Relaxed structures from a DFT study of these cases:
- an O vacancy near the interface of amorphous SiO2 on amorphous InGaZnO4
- an O vacancy with added H near the interface of amorphous SiO2 on amorphous InGaZnO4

They can include metastable forms and reference structures, such as a clean host or a free molecule. Learned potentials proposed many of the starting structures, and made any amorphous part.

A periodic cell (Ga20HIn20O149Si35Zn20, charge +3), relaxed in r2SCAN:
245
Lattice="11 0 0 0 11 0 0 0 26.3236" pbc="T T T"
Si 9.294 10.054 0.092
O 4.726 10.265 0.085
O 7.6 9.954 0.202
O 9.785 0.504 0.464
O 6.74 1.887 0.507
Zn 0.446 5.788 0.525
O 1.537 7.474 0.519
Zn 8.867 2.097 0.562
O 4.632 3.706 0.617
Ga 6.261 0.143 0.734
O 2.123 2.497 0.726
O 2.07 10.391 0.829
In 5.383 5.772 0.884
O 9.542 6.007 0.984
O 9.992 9.001 1.145
O 6.603 7.451 1.153
Zn 3.019 3.865 1.95
In 8.595 7.55 1.862
Ga 0.896 8.741 1.86
O 9.116 3.272 2.079
In 1.891 1.004 2.173
O 1.112 4.767 2.162
O 6.009 10.814 2.505
O 4.31 5.435 2.684
Zn 4.575 9.408 2.651
Ga 10.731 3.656 2.805
O 2.68 8.468 2.839
O 10.965 7.513 3.09
O 6.01 2.905 3.223
O 0.685 10.247 3.176
Zn 7.853 2.544 3.262
O 0.511 2.08 3.358
O 3.175 2.53 3.418
O 3.473 10.947 3.351
O 8.141 8.561 3.632
Zn 3.677 7.015 3.713
Ga 5.568 4.58 3.799
Zn 0.865 5.956 3.801
Zn 7.44 10.336 3.777
O 7.027 5.71 3.9
In 5.008 1.252 4.001
O 8.529 0.94 4.096
Ga 2.229 9.838 4.145
O 5.104 8.291 4.245
O 10.359 4.628 4.412
In 10.595 0.637 4.572
In 9.957 8.245 4.748
Zn 6.835 7.492 4.799
O 2.407 6.205 4.97
Ga 2.453 2.184 5.096
In 8.432 5.009 5.316
O 6.25 10.976 5.258
O 1.634 0.541 5.449
O 4.798 4.645 5.475
O 7.32 3.273 5.664
O 2.646 9.088 5.742
O 9.955 10.02 5.732
O 4.112 1.795 5.908
O 8.652 6.998 5.893
Zn 5.067 9.45 5.893
O 1.784 3.604 6.081
In 7.92 1.264 6.203
O 10.102 1.911 6.224
Zn 10.849 3.704 6.15
Ga 3.117 4.912 6.244
O 0.23 7.277 6.183
Ga 2.003 7.535 6.465
Ga 5.696 3.617 6.783
O 6.228 8.047 6.829
O 9.534 4.83 7.277
In 2.053 10.555 7.298
O 3.191 6.425 7.409
O 6.138 1.897 7.529
Ga 9.989 6.735 7.457
Ga 4.51 1.057 7.643
Zn 9.889 9.996 7.637
O 4.285 10.218 7.556
O 6.585 5.007 7.734
O 3.933 3.93 7.787
Zn 5.306 6.572 7.798
O 7.864 10.7 7.798
Ga 7.449 8.832 7.95
Zn 10.515 1.764 8.204
O 9.2 8.245 8.321
O 1.761 8.686 8.286
O 8.63 2.241 8.364
O 0.295 0.001 8.455
O 2.812 1.289 8.479
Ga 8.037 4.033 8.489
Ga 2.574 3.105 8.67
O 0.422 6.263 8.765
O 0.734 3.271 8.861
Ga 7.085 1.176 9.075
O 4.524 7.607 9.344
In 2.36 6.986 9.4
Ga 10.875 4.741 9.563
O 5.182 0.704 9.691
O 6.84 8.848 9.712
In 4.801 9.651 9.651
O 6.846 3.136 9.819
O 9.035 4.888 9.856
Zn 0.98 9.602 9.922
O 3.377 3.181 10.472
Zn 5.269 3.853 10.625
O 7.808 0.471 10.656
O 2.913 10.128 10.793
O 3.432 5.897 10.901
In 8.463 9.458 10.856
In 3.267 1.141 10.96
Ga 4.967 6.92 11.03
O 10.458 10.089 11.041
O 6.259 5.656 11.103
O 1.407 7.982 11.151
O 0.538 4.933 11.346
Ga 8.091 5.654 11.259
O 9.968 2.201 11.496
In 7.926 2.369 11.459
Zn 2.447 4.461 11.658
O 9.017 7.175 11.764
Ga 10.8 0.649 11.943
O 4.827 8.52 11.988
O 1.428 1.47 12.205
O 6.007 2.727 12.317
In 0.175 6.856 12.331
Zn 10.346 3.822 12.419
O 8.349 4.242 12.46
In 2.727 8.844 12.678
O 7.632 9.383 12.799
O 3.833 1.456 13.055
Ga 5.716 9.43 13.404
O 6.081 0.299 13.516
Si 5.354 1.768 13.494
Zn 8.159 7.635 13.547
O 2.696 4.299 13.581
O 2.146 6.886 13.585
O 9.995 10.982 13.586
Zn 8.009 0.056 13.776
O 10.317 5.573 13.765
O 1.302 9.845 13.823
In 2.145 2.235 14.03
O 8.334 1.986 14.091
In 7.055 3.938 14.143
O 10.206 8.229 14.052
O 4.667 6.177 14.165
Si 3.069 5.748 14.304
O 4.008 9.495 14.338
O 7.251 5.967 14.405
Si 10.831 9.815 14.358
O 10.859 3.145 14.479
O 6.4 8.257 14.668
O 5.562 2.7 14.791
H 10.449 7.675 14.814
Si 5.952 6.752 15.03
Si 9.463 2.417 15.139
Si 10.341 4.696 15.07
O 8.933 3.95 15.576
O 2.868 5.573 15.883
O 10.373 9.918 15.906
O 2.048 2.086 15.992
Si 3.989 9.76 15.963
O 5.334 10.619 16.244
O 9.869 1.443 16.311
O 0.059 5.418 16.259
O 2.683 10.574 16.439
O 7.882 10.831 16.464
O 5.891 6.575 16.628
O 4.082 8.395 16.82
Si 9.475 10.926 16.808
Si 2.384 1.017 17.149
Si 6.454 0.203 17.235
O 4.351 3.8 17.204
Si 3.28 4.994 17.341
O 6.232 1.801 17.398
Si 4.929 7.342 17.726
Si 0.42 5.316 17.848
O 3.697 1.421 18.012
Si 4.894 2.509 18.026
O 1.852 4.576 17.996
O 1.14 0.907 18.167
O 3.94 6.171 18.235
O 0.467 6.86 18.314
O 9.837 10.685 18.335
O 10.272 4.471 18.579
O 6.456 10.533 18.693
O 5.753 8.044 18.937
Si 10.882 0.661 19.142
O 9.989 1.982 19.386
O 5.287 2.962 19.519
O 2.491 8.092 19.537
Si 1.077 7.334 19.737
Si 5.831 9.485 19.756
Si 10.177 3.499 19.88
O 4.297 9.833 20.149
O 0.357 0.001 20.512
O 3.065 3.938 20.512
O 0.103 8.373 20.494
O 1.316 6.004 20.607
O 0.559 3.519 20.692
Si 4.643 3.749 20.766
O 8.946 4.007 20.797
Si 3.296 8.744 20.792
O 5.264 5.241 20.887
Si 1.709 4.534 21.136
O 6.631 9.571 21.152
Si 0.615 9.658 21.366
O 4.077 7.574 21.602
O 2.192 9.476 21.715
O 4.877 2.924 22.126
Si 5.002 6.327 22.057
Si 8.723 3.861 22.392
O 6.464 6.868 22.429
O 7.459 2.918 22.674
O 1.837 4.664 22.732
O 10.823 9.739 22.743
Si 6.701 10.224 22.67
O 6.012 0.691 22.754
O 8.903 7.925 22.854
O 8.29 10.481 22.935
O 10.117 3.34 23.015
Si 6.025 2.269 23.05
O 8.47 5.307 23.144
O 4.307 5.536 23.314
Si 7.819 6.813 23.266
Si 9.395 9.395 23.373
O 6.07 9.266 23.789
Si 2.869 5.028 23.906
O 5.678 2.625 24.601
Si 10.558 3.385 24.578
O 2.317 6.32 24.731
O 0.728 2.301 24.813
O 2.957 3.675 24.811
O 7.547 6.907 24.871
O 9.606 9.418 24.965
O 2.81 9.064 25.073
O 2.974 0.891 25.152
O 10.891 4.878 25.167
O 9.116 3.123 25.319
Si 2.229 2.341 25.431
In 8.686 5.215 25.636
In 6.16 8.433 25.629
Si 2.729 7.551 25.7
Si 3.125 10.441 25.904
Si 5.915 3.14 26.115
O 6.817 4.51 26.221
O 4.283 7.253 26.17

A periodic cell (Ga20HIn20O149Si35Zn20, charge +3), relaxed in r2SCAN:
245
Lattice="11 0 0 0 11 0 0 0 26.3236" pbc="T T T"
Si 9.286 10.043 0.093
O 7.588 9.931 0.188
O 4.684 10.235 0.177
O 9.754 0.495 0.481
O 6.718 1.866 0.5
Zn 0.443 5.767 0.534
O 1.531 7.448 0.531
Zn 8.838 2.089 0.611
O 4.615 3.695 0.633
Ga 6.256 0.122 0.742
O 2.105 2.476 0.748
O 2.014 10.363 0.849
In 5.377 5.754 0.903
O 9.542 5.988 1.003
O 9.986 8.99 1.144
O 6.604 7.43 1.175
In 8.604 7.535 1.881
Ga 0.896 8.739 1.858
Zn 3.013 3.854 1.961
O 9.109 3.268 2.118
In 1.882 0.991 2.198
O 1.118 4.759 2.172
O 6.034 10.813 2.52
Zn 4.587 9.404 2.623
O 4.311 5.429 2.699
Ga 10.734 3.653 2.82
O 2.683 8.458 2.836
O 10.962 7.511 3.092
O 6.021 2.908 3.223
O 0.681 10.23 3.22
O 3.484 10.938 3.341
O 0.512 2.078 3.377
O 3.184 2.519 3.422
Zn 7.869 2.568 3.353
O 8.153 8.564 3.64
Zn 3.686 7.016 3.719
Ga 5.583 4.583 3.801
Zn 0.876 5.963 3.806
Zn 7.463 10.343 3.792
O 7.044 5.716 3.906
In 5.025 1.245 3.992
O 8.548 0.94 4.129
Ga 2.251 9.819 4.143
O 5.117 8.292 4.228
O 10.378 4.635 4.422
In 10.613 0.643 4.611
In 9.975 8.275 4.75
Zn 6.846 7.499 4.8
O 2.416 6.213 4.98
Ga 2.481 2.19 5.106
In 8.451 5.025 5.324
O 6.266 10.973 5.274
O 1.659 0.551 5.461
O 4.821 4.654 5.476
O 7.361 3.264 5.645
O 2.697 9.094 5.743
O 9.91 10.039 5.763
O 4.151 1.808 5.905
O 8.681 7.015 5.904
Zn 5.073 9.447 5.878
O 1.812 3.609 6.09
In 7.94 1.245 6.236
Zn 10.877 3.708 6.156
Ga 3.142 4.923 6.247
O 0.252 7.333 6.188
O 10.114 1.923 6.256
Ga 2.029 7.553 6.482
Ga 5.726 3.617 6.774
O 6.247 8.054 6.825
O 9.552 4.828 7.259
In 2.107 10.573 7.299
O 3.218 6.432 7.413
Ga 10.01 6.747 7.447
O 6.195 1.91 7.537
Ga 4.569 1.076 7.632
O 4.324 10.239 7.551
O 6.629 5.014 7.702
Zn 9.935 9.993 7.671
O 3.974 3.94 7.784
Zn 5.326 6.571 7.797
O 7.884 10.712 7.869
Ga 7.462 8.84 7.951
Zn 10.56 1.778 8.226
O 9.212 8.253 8.342
O 1.808 8.698 8.278
O 0.353 0.019 8.433
O 8.672 2.212 8.44
O 2.881 1.305 8.489
Ga 8.071 4.014 8.461
Ga 2.612 3.121 8.67
O 0.447 6.274 8.726
O 0.774 3.296 8.854
Ga 7.127 1.14 9.149
O 4.539 7.628 9.338
In 2.374 6.992 9.41
Ga 10.917 4.767 9.567
In 4.816 9.666 9.625
O 5.266 0.702 9.698
O 6.85 8.862 9.712
O 6.852 3.158 9.787
O 9.067 4.869 9.825
Zn 1.033 9.617 9.918
O 3.404 3.207 10.466
Zn 5.281 3.896 10.598
In 8.538 9.333 10.829
O 2.973 10.164 10.784
O 7.85 0.464 10.859
O 3.472 5.892 10.879
O 10.473 10.156 10.938
In 3.316 1.175 10.956
Ga 4.974 6.951 11.023
O 6.271 5.692 11.053
O 1.463 8.012 11.139
Ga 8.1 5.726 11.154
O 0.591 5.02 11.327
O 10.037 2.309 11.406
In 7.993 2.497 11.404
O 9.048 7.223 11.6
Zn 2.471 4.486 11.665
Ga 10.822 0.717 11.858
O 4.806 8.505 12.041
O 1.467 1.511 12.14
O 6.036 2.781 12.268
Zn 10.381 3.91 12.382
O 8.358 4.365 12.413
In 0.243 6.939 12.416
In 2.714 8.913 12.693
O 7.541 9.256 12.781
O 3.874 1.513 13.053
Zn 8.052 0.138 13.191
Ga 5.709 9.508 13.346
O 10.011 0.062 13.466
O 6.107 0.347 13.493
Si 5.403 1.841 13.465
Zn 8.427 7.627 13.518
O 2.752 4.33 13.585
O 2.225 6.923 13.587
O 10.366 5.523 13.732
O 10.238 8.308 13.708
O 1.306 9.948 13.809
O 8.327 2.024 13.885
In 2.138 2.238 13.989
In 7.095 4.051 14.07
O 4.719 6.234 14.239
Si 10.773 9.764 14.195
Si 3.103 5.773 14.322
O 10.865 3.091 14.444
O 7.29 6.154 14.391
O 4.029 9.552 14.357
O 5.634 2.795 14.75
O 6.341 8.411 14.893
Si 9.424 2.361 14.997
Si 10.353 4.646 15.039
Si 5.979 6.783 15.117
O 8.903 3.915 15.461
H 6.305 9.015 15.667
O 10.236 9.872 15.731
O 2.881 5.582 15.896
O 2.136 2.128 15.954
Si 3.935 9.755 15.99
O 9.735 1.396 16.204
O 0.062 5.29 16.268
O 5.361 10.476 16.342
O 2.67 10.6 16.478
O 7.828 10.716 16.618
O 5.928 6.633 16.707
Si 9.442 10.861 16.72
O 4.01 8.346 16.792
Si 2.39 1.075 17.138
O 4.374 3.811 17.198
Si 6.437 0.189 17.335
Si 3.273 4.976 17.346
O 6.21 1.788 17.376
Si 4.867 7.355 17.768
Si 0.41 5.236 17.852
O 3.701 1.437 18.022
Si 4.899 2.521 18.028
O 1.862 4.529 18.003
O 1.128 1.04 18.126
O 9.938 10.636 18.217
O 3.926 6.15 18.257
O 0.44 6.781 18.318
O 10.279 4.378 18.596
O 6.344 10.619 18.831
O 5.669 8.105 18.956
Si 10.898 0.632 19.08
O 9.951 1.896 19.422
O 5.296 2.974 19.519
O 2.441 8.028 19.578
Si 1.019 7.266 19.748
Si 5.729 9.515 19.837
Si 10.17 3.416 19.901
O 4.19 9.817 20.233
O 0.431 10.917 20.402
O 3.057 3.933 20.511
O 0.033 8.306 20.493
O 1.246 5.939 20.628
O 0.558 3.432 20.712
Si 4.634 3.745 20.77
O 8.943 3.948 20.812
Si 3.221 8.683 20.849
O 5.26 5.232 20.908
Si 1.686 4.479 21.148
O 6.539 9.547 21.225
Si 0.552 9.609 21.332
O 4.039 7.53 21.641
O 2.097 9.367 21.779
O 4.857 2.912 22.125
Si 4.983 6.299 22.093
Si 8.706 3.823 22.406
O 6.436 6.859 22.474
O 7.437 2.885 22.691
O 1.829 4.616 22.743
O 10.704 9.804 22.662
Si 6.605 10.205 22.739
O 5.935 0.679 22.801
O 8.873 7.915 22.869
O 10.094 3.304 23.043
O 8.187 10.456 23.023
Si 5.992 2.261 23.068
O 8.453 5.281 23.137
O 4.297 5.49 23.34
Si 7.808 6.784 23.281
Si 9.34 9.396 23.382
O 5.947 9.256 23.848
Si 2.852 4.991 23.923
O 5.644 2.641 24.61
Si 10.539 3.352 24.604
O 2.305 6.293 24.738
O 0.708 2.265 24.837
O 2.933 3.643 24.834
O 7.551 6.881 24.889
O 9.628 9.419 24.964
O 2.8 9.039 25.101
O 2.96 0.86 25.19
O 10.88 4.848 25.183
O 9.101 3.1 25.353
Si 2.209 2.31 25.456
In 8.679 5.19 25.663
Si 2.721 7.521 25.712
In 6.151 8.394 25.656
Si 3.098 10.41 25.944
Si 5.895 3.128 26.129
O 6.806 4.491 26.244
O 4.274 7.221 26.182

A periodic cell (Ga20HIn20O149Si35Zn20, charge +3), relaxed in r2SCAN:
245
Lattice="11 0 0 0 11 0 0 0 26.3236" pbc="T T T"
Si 9.334 10.068 0.064
O 4.756 10.272 0.103
O 7.637 9.953 0.162
O 9.805 0.517 0.463
Zn 0.464 5.801 0.52
O 1.56 7.486 0.528
O 6.788 1.89 0.585
Ga 6.309 0.137 0.736
Zn 8.896 2.112 0.655
O 4.673 3.705 0.678
O 2.167 2.509 0.759
O 2.095 10.403 0.842
In 5.413 5.781 0.882
O 9.562 6.022 0.989
O 6.642 7.458 1.143
O 10.028 9.012 1.123
Ga 0.92 8.774 1.848
In 8.63 7.576 1.867
Zn 3.041 3.892 1.969
In 1.911 1.02 2.195
O 9.128 3.286 2.173
O 1.127 4.786 2.17
O 6.05 10.799 2.507
Zn 4.606 9.419 2.641
O 4.337 5.464 2.687
Ga 10.761 3.674 2.845
O 2.724 8.489 2.829
O 10.996 7.557 3.111
O 6.034 2.915 3.222
O 0.725 10.283 3.172
O 0.545 2.102 3.384
Zn 7.886 2.576 3.399
O 3.508 10.971 3.359
O 3.197 2.585 3.462
O 8.184 8.575 3.646
Zn 3.7 7.036 3.715
Ga 5.597 4.597 3.781
Zn 0.886 5.99 3.792
Zn 7.471 10.342 3.79
O 7.064 5.711 3.9
In 5.047 1.262 3.992
Ga 2.261 9.841 4.133
O 8.578 0.92 4.15
O 5.135 8.298 4.256
O 10.434 4.64 4.471
In 10.653 0.654 4.608
Zn 6.864 7.491 4.804
In 9.981 8.238 4.794
O 2.429 6.212 4.962
Ga 2.527 2.226 5.141
In 8.477 5.032 5.332
O 6.267 10.982 5.26
O 1.712 0.594 5.451
O 4.831 4.677 5.469
O 7.373 3.269 5.6
O 2.577 9.075 5.737
O 10.134 10.003 5.781
O 4.218 1.909 5.917
O 8.627 7.024 5.903
Zn 5.114 9.447 5.89
In 7.969 1.27 6.236
O 10.157 1.953 6.237
Zn 10.903 3.748 6.226
Ga 3.182 4.998 6.23
O 0.216 7.156 6.21
O 1.905 3.595 6.313
Ga 1.96 7.543 6.51
Ga 5.732 3.581 6.714
O 6.222 8.047 6.881
O 9.523 4.842 7.301
In 2.056 10.557 7.279
O 3.129 6.414 7.449
O 6.204 1.886 7.496
Ga 9.985 6.72 7.533
O 4.266 10.22 7.502
Ga 4.564 1.052 7.62
O 6.596 4.979 7.718
Zn 9.921 10.003 7.69
O 7.911 10.696 7.796
O 4.098 3.984 7.918
Zn 5.34 6.579 7.882
Ga 7.476 8.835 7.967
Zn 10.512 1.792 8.224
O 9.216 8.252 8.321
O 1.689 8.668 8.272
O 0.34 0.058 8.427
O 2.825 1.353 8.359
O 8.626 2.236 8.36
Ga 2.491 3.17 8.447
Ga 8.024 4.015 8.521
O 0.671 3.336 8.84
O 0.329 6.29 8.939
Ga 7.108 1.169 9.097
O 4.436 7.59 9.367
In 2.283 7.014 9.459
O 5.184 0.698 9.585
In 4.823 9.627 9.599
Ga 10.787 4.719 9.695
O 6.834 8.881 9.709
O 6.76 3.117 9.804
Zn 5.082 4.059 9.872
O 8.939 4.895 9.896
Zn 0.978 9.652 9.906
O 3.273 3.253 10.293
O 2.892 10.208 10.569
O 7.768 0.475 10.714
In 3.251 1.235 10.71
O 6.097 5.691 10.82
In 8.435 9.44 10.941
O 10.398 10.198 10.853
O 3.242 5.892 10.976
Ga 4.782 6.902 11.096
Ga 7.887 5.692 11.237
O 9.823 2.41 11.305
O 1.536 8.087 11.336
In 7.747 2.414 11.523
O 0.376 4.963 11.489
Zn 2.304 4.313 11.623
O 8.89 7.23 11.575
Ga 10.678 0.842 11.68
O 1.38 1.569 11.921
O 4.806 8.605 11.905
In 0.003 7.005 12.195
O 5.889 2.444 12.461
Zn 10.004 3.917 12.492
O 8.02 4.35 12.536
In 2.84 9.366 12.568
O 3.761 0.84 12.846
O 7.787 9.319 12.984
O 10.061 0.189 13.343
O 2.863 3.822 13.43
Ga 5.886 9.15 13.377
Si 5.192 1.35 13.468
O 6.107 0.011 13.554
Zn 8.576 7.622 13.628
O 10.493 8.51 13.58
Zn 8.085 0.1 13.799
O 1.446 10.346 13.774
In 2.096 1.687 13.904
O 9.814 6.033 13.878
O 8.392 2.029 13.971
O 4.085 6.238 13.969
O 6.456 7.415 13.975
O 1.327 5.77 14.095
Si 10.889 9.981 14.081
In 6.741 3.455 14.289
Si 2.861 5.164 14.334
O 10.591 3.606 14.42
O 4.144 9.199 14.422
O 5.141 2.175 14.837
Si 10.893 5.248 14.77
Si 5.402 6.614 14.904
Si 9.294 2.754 15.177
O 6.049 5.142 15.284
O 10.348 10.089 15.619
O 8.268 3.825 15.737
O 1.94 2.255 15.823
O 3.046 5.059 15.894
H 6.654 5.132 16.048
Si 3.983 9.809 15.96
O 2.823 10.918 16.021
O 9.917 1.628 16.145
O 10.915 5.401 16.333
O 5.442 10.415 16.307
O 5.425 7.262 16.366
O 7.921 10.95 16.37
Si 9.545 0.099 16.599
Si 2.38 1.19 16.963
O 3.583 8.741 17.11
Si 6.523 0.168 17.235
O 6.222 1.746 17.445
Si 3.291 4.889 17.468
O 4.529 3.879 17.583
Si 4.572 7.613 17.731
O 3.648 1.497 17.925
Si 0.392 5.29 17.871
O 1.173 0.912 17.986
O 1.819 4.507 18.034
O 3.784 6.271 18.13
O 9.893 10.749 18.117
Si 4.936 2.433 18.17
O 0.551 6.825 18.348
O 10.257 4.497 18.674
O 6.54 10.518 18.712
O 5.566 8.127 18.909
Si 10.944 0.64 18.993
O 10.086 1.955 19.358
O 2.541 8.117 19.595
O 5.297 2.695 19.724
Si 1.156 7.291 19.769
Si 5.808 9.53 19.768
Si 10.184 3.457 19.914
O 4.299 9.922 20.239
O 0.446 10.892 20.311
O 3.055 3.79 20.53
O 0.145 8.281 20.545
O 1.463 5.967 20.623
O 0.534 3.523 20.775
O 8.916 3.872 20.833
Si 4.627 3.644 20.852
O 5.189 5.173 20.886
Si 3.325 8.784 20.857
Si 1.743 4.48 21.165
O 6.633 9.554 21.156
Si 0.625 9.64 21.312
O 4.13 7.595 21.622
O 2.183 9.476 21.766
Si 5.019 6.306 22.041
O 4.84 2.944 22.283
Si 8.721 3.806 22.434
O 6.515 6.804 22.356
O 10.758 9.839 22.633
Si 6.665 10.201 22.678
O 5.976 0.67 22.773
O 7.438 2.905 22.772
O 1.897 4.627 22.758
O 8.92 7.928 22.852
O 8.239 10.472 22.988
Si 6.011 2.235 23.136
O 10.107 3.284 23.073
O 8.516 5.289 23.137
Si 7.846 6.791 23.235
O 4.346 5.565 23.342
Si 9.395 9.414 23.349
O 6.016 9.218 23.767
Si 2.914 5.036 23.93
Si 10.581 3.384 24.622
O 5.685 2.536 24.7
O 2.339 6.332 24.737
O 7.548 6.892 24.838
O 0.772 2.322 24.852
O 3.006 3.702 24.864
O 9.679 9.446 24.936
O 2.837 9.076 25.089
O 3.009 0.906 25.176
O 10.912 4.897 25.163
O 9.162 3.136 25.408
Si 2.274 2.36 25.461
In 8.704 5.229 25.637
In 6.18 8.426 25.616
Si 2.753 7.561 25.708
Si 3.156 10.453 25.92
Si 5.95 3.124 26.18
O 6.837 4.506 26.224
O 4.304 7.259 26.184

A periodic cell (Ga20HIn20O149Si35Zn20, charge +1), relaxed in r2SCAN:
245
Lattice="11 0 0 0 11 0 0 0 26.3236" pbc="T T T"
O 4.77 10.334 0.022
Si 9.33 10.122 0.102
O 7.637 10.014 0.18
O 9.789 0.588 0.447
O 6.729 1.932 0.418
Zn 0.472 5.82 0.546
O 1.558 7.52 0.518
Zn 8.848 2.178 0.576
O 4.649 3.797 0.578
Ga 6.279 0.193 0.724
O 2.164 2.556 0.717
O 2.135 10.477 0.825
In 5.405 5.845 0.93
O 9.574 6.058 0.99
O 6.674 7.496 1.116
O 10.012 9.072 1.168
In 8.65 7.597 1.898
Ga 0.901 8.757 1.903
Zn 3.003 3.916 1.97
O 9.04 3.285 2.14
In 1.897 1.056 2.186
O 1.068 4.784 2.179
O 6.019 10.818 2.486
O 4.28 5.46 2.678
Zn 4.583 9.425 2.698
Ga 10.677 3.67 2.827
O 2.681 8.497 2.846
O 10.932 7.541 3.115
O 5.963 2.884 3.156
O 0.705 10.289 3.151
O 0.449 2.078 3.315
O 3.13 2.56 3.439
Zn 7.83 2.57 3.42
O 3.491 10.966 3.372
O 8.127 8.569 3.657
Ga 5.528 4.552 3.783
Zn 3.633 7.028 3.755
Zn 7.42 10.335 3.803
O 6.983 5.679 3.895
Zn 0.794 5.958 3.858
In 5.019 1.251 4.032
O 8.521 0.907 4.162
Ga 2.218 9.881 4.162
O 5.093 8.274 4.269
O 10.314 4.621 4.44
In 10.6 0.648 4.598
Zn 6.807 7.455 4.838
In 9.914 8.219 4.819
O 2.371 6.192 4.963
Ga 2.488 2.216 5.151
O 6.214 10.933 5.274
O 1.668 0.568 5.43
O 4.743 4.61 5.445
In 8.356 4.982 5.372
O 7.27 3.192 5.551
O 2.528 9.056 5.734
O 10.118 9.988 5.781
O 4.165 1.853 5.938
O 8.548 6.988 5.875
Zn 5.059 9.394 5.947
O 10.108 1.92 6.237
O 1.78 3.598 6.175
Zn 10.826 3.727 6.202
O 0.155 7.111 6.171
In 7.916 1.247 6.285
Ga 3.102 4.96 6.268
Ga 1.894 7.532 6.523
Ga 5.603 3.529 6.745
O 6.153 7.984 6.935
O 9.448 4.796 7.27
In 1.987 10.528 7.296
O 3.084 6.427 7.438
Ga 9.945 6.663 7.525
O 4.194 10.169 7.537
O 6.129 1.862 7.551
Ga 4.51 0.992 7.705
O 6.555 4.907 7.677
Zn 9.86 9.971 7.701
O 3.923 3.956 7.808
O 7.871 10.661 7.813
Zn 5.314 6.495 8.04
Ga 7.415 8.806 7.993
Zn 10.476 1.775 8.24
O 1.595 8.642 8.247
O 8.574 2.196 8.341
O 9.161 8.2 8.279
O 0.275 0.025 8.442
O 2.756 1.303 8.392
Ga 2.477 3.127 8.575
Ga 7.947 3.964 8.564
O 0.31 6.192 8.827
O 0.644 3.299 8.887
Ga 7.048 1.172 9.192
In 2.227 6.983 9.437
O 4.388 7.507 9.482
O 5.116 0.627 9.625
Ga 10.742 4.71 9.718
O 6.778 8.894 9.726
In 4.736 9.54 9.671
O 6.795 3.041 9.878
O 8.893 4.912 9.875
Zn 0.844 9.587 9.966
O 3.266 3.13 10.365
Zn 5.124 3.804 10.437
O 6.055 5.618 10.693
O 2.835 10.062 10.686
O 7.679 0.482 10.815
In 3.064 1.093 10.807
O 3.14 5.777 10.884
O 10.263 10.245 10.867
In 8.336 9.443 11.004
Ga 7.829 5.706 11.197
O 1.3 8.006 11.181
Ga 4.694 6.696 11.281
O 9.704 2.445 11.397
O 0.346 4.928 11.483
Zn 2.217 4.247 11.597
O 8.671 7.286 11.588
In 7.683 2.387 11.743
Ga 10.534 0.848 11.779
O 1.244 1.532 11.87
O 4.753 8.505 11.965
O 5.619 2.716 12.247
Zn 10.042 3.954 12.646
O 7.843 4.433 12.581
In 0.316 6.802 12.568
In 2.671 8.929 12.648
O 3.558 1.16 12.923
O 7.52 9.383 13.093
O 4.739 5.789 13.249
O 5.97 0.325 13.334
Ga 5.676 9.487 13.271
O 9.921 0.03 13.42
Si 5.022 1.651 13.39
O 2.553 4.189 13.514
O 2.277 6.875 13.507
Zn 8.524 7.695 13.489
O 10.344 8.359 13.633
O 9.936 5.701 13.801
O 1.366 10.081 13.761
In 1.841 2.066 13.891
In 6.144 4.155 13.945
Zn 7.929 0.149 13.973
O 10.829 2.778 14.028
Si 3.235 5.622 13.972
O 8.217 2.067 14.096
Si 10.822 9.837 14.12
H 6.101 6.858 14.169
O 4.229 9.232 14.424
O 6.928 7.208 14.574
O 5.094 2.531 14.705
Si 9.538 2.502 14.981
Si 9.614 5.467 15.397
O 3.511 5.685 15.559
O 9.204 3.925 15.674
O 6.535 4.942 15.748
O 10.367 9.906 15.695
O 2.158 1.799 15.841
Si 7.412 6.248 15.927
Si 4.259 9.658 16.017
O 9.938 1.461 16.144
O 5.497 10.697 16.111
O 10.985 5.797 16.179
O 7.966 10.849 16.382
O 2.904 10.343 16.534
Si 9.593 10.964 16.634
O 4.665 8.399 16.923
Si 2.544 0.862 17.065
O 4.332 3.725 17.109
Si 3.615 5.149 17.083
Si 6.568 0.25 17.18
O 6.956 7.075 17.233
O 6.347 1.838 17.374
O 2.094 5.05 17.65
Si 0.571 5.592 17.669
O 3.84 1.349 17.935
Si 4.963 2.513 17.941
Si 5.493 7.407 17.893
O 4.528 6.122 18.015
O 1.329 0.791 18.131
O 9.949 10.736 18.178
O 0.529 7.075 18.313
O 10.6 4.595 18.497
O 6.503 10.525 18.622
Si 10.992 0.686 19.008
O 10.193 2.081 19.189
O 5.879 8.083 19.315
O 5.343 3.05 19.427
O 2.611 8.144 19.567
Si 10.381 3.578 19.739
Si 1.163 7.433 19.741
Si 5.933 9.63 19.849
O 4.392 9.961 20.236
O 0.335 0.07 20.45
O 3.146 4.06 20.415
O 0.197 8.444 20.544
O 1.36 6.065 20.564
O 0.684 3.546 20.68
Si 4.72 3.853 20.671
O 9.12 4.055 20.658
Si 3.375 8.851 20.818
O 5.323 5.351 20.861
Si 1.799 4.612 21.089
O 6.769 9.856 21.203
Si 0.668 9.777 21.35
O 4.096 7.673 21.681
O 2.25 9.627 21.687
O 4.949 3.02 22.036
Si 5.06 6.425 22.047
Si 8.834 3.983 22.252
O 6.518 6.999 22.393
O 7.53 3.085 22.537
O 1.951 4.751 22.683
O 10.887 9.88 22.74
O 8.943 8.087 22.829
Si 6.797 10.405 22.751
O 6.1 0.86 22.874
O 8.586 5.454 22.945
Si 6.11 2.459 23.006
O 10.165 3.438 22.987
O 8.379 10.653 23.06
Si 7.9 6.917 23.189
O 4.401 5.608 23.315
Si 9.475 9.523 23.4
O 6.148 9.383 23.801
Si 2.952 5.099 23.888
O 5.775 2.909 24.529
Si 10.576 3.47 24.558
O 2.386 6.381 24.723
O 0.752 2.392 24.808
O 2.992 3.736 24.782
O 7.615 6.942 24.799
O 9.704 9.468 24.991
O 2.997 0.962 25.122
O 10.907 4.965 25.147
O 2.829 9.125 25.074
O 9.141 3.201 25.311
Si 2.259 2.413 25.421
In 8.712 5.295 25.637
In 6.219 8.484 25.612
Si 2.763 7.615 25.708
Si 3.164 10.515 25.889
Si 5.952 3.249 26.1
O 4.318 7.331 26.191
O 6.882 4.588 26.318
